Relaxed crystal structures

SrLaAlO4 (I4mm), relaxed in HSE06:
{"group": "I4mm", "cell": {"a": 3.758, "c": 12.475}, "sites": [["Sr", "2a", 0, 0, 0], ["La", "2a", 0, 0, 0.2833], ["Al", "2a", 0, 0, 0.6365], ["O", "2a", 0, 0, 0.4791], ["O", "2a", 0, 0, 0.803], ["O", "4b", 0, 0.5, 0.1465]]}

La3SbO3 (C2/m), relaxed in HSE06:
{"group": "C2/m", "cell": {"a": 13.874, "b": 4.102, "c": 12.36, "beta": 118.59}, "sites": [["La", "4i", 0.1195, 0, 0.4444], ["La", "4i", 0.1275, 0, 0.899], ["La", "4i", 0.3447, 0, 0.7926], ["Sb", "4i", 0.3784, 0, 0.3181], ["O", "4i", 0.0642, 0, 0.2003], ["O", "4i", 0.3103, 0, 0.5893], ["O", "4i", 0.338, 0, 0.9878]]}

SrLaScO4 (Cmc21), relaxed in HSE06:
{"group": "Cmc2_1", "cell": {"a": 5.686, "b": 12.387, "c": 5.839}, "sites": [["Sr", "4a", 0, 0.1046, 0], ["La", "4a", 0, 0.3916, 0.0292], ["Sc", "4a", 0, 0.2463, 0.5172], ["O", "4a", 0, 0.0834, 0.5767], ["O", "4a", 0, 0.4278, 0.4307], ["O", "8b", 0.2458, 0.2715, 0.7699]]}

SrLa3MgAlO8 (Amm2), relaxed in HSE06:
{"group": "Amm2", "cell": {"a": 5.383, "b": 5.406, "c": 12.561}, "sites": [["Sr", "2a", 0, 0, 0], ["La", "2a", 0, 0, 0.2797], ["La", "2b", 0.5, 0, 0.5045], ["La", "2b", 0.5, 0, 0.7823], ["Mg", "2b", 0.5, 0, 0.1372], ["Al", "2a", 0, 0, 0.6439], ["O", "2a", 0, 0, 0.4729], ["O", "2a", 0, 0, 0.804], ["O", "2b", 0.5, 0, 0.318], ["O", "2b", 0.5, 0, 0.9677], ["O", "8f", 0.2438, 0.2395, 0.6447]]}

BaLaGaO4 (P212121), relaxed in HSE06:
{"group": "P2_12_12_1", "cell": {"a": 5.908, "b": 7.263, "c": 9.997}, "sites": [["Ba", "4a", 0.0108, 0.0784, 0.4214], ["La", "4a", 0.0145, 0.2462, 0.7994], ["Ga", "4a", 0.0149, 0.531, 0.4149], ["O", "4a", 0.0004, 0.3973, 0.5724], ["O", "4a", 0.1463, 0.7507, 0.4644], ["O", "4a", 0.2435, 0.4467, 0.3022], ["O", "4a", 0.2451, 0.9908, 0.183]]}

SrLaGaO4 (P212121), relaxed in HSE06:
{"group": "P2_12_12_1", "cell": {"a": 5.87, "b": 7.17, "c": 9.868}, "sites": [["Sr", "4a", 0.0327, 0.077, 0.4196], ["La", "4a", 0.0189, 0.2422, 0.7996], ["Ga", "4a", 0.0126, 0.5317, 0.4085], ["O", "4a", -0.0172, 0.3763, 0.5566], ["O", "4a", 0.1305, 0.7567, 0.4653], ["O", "4a", 0.2375, 0.4663, 0.2847], ["O", "4a", 0.2464, 1.001, 0.1949]]}
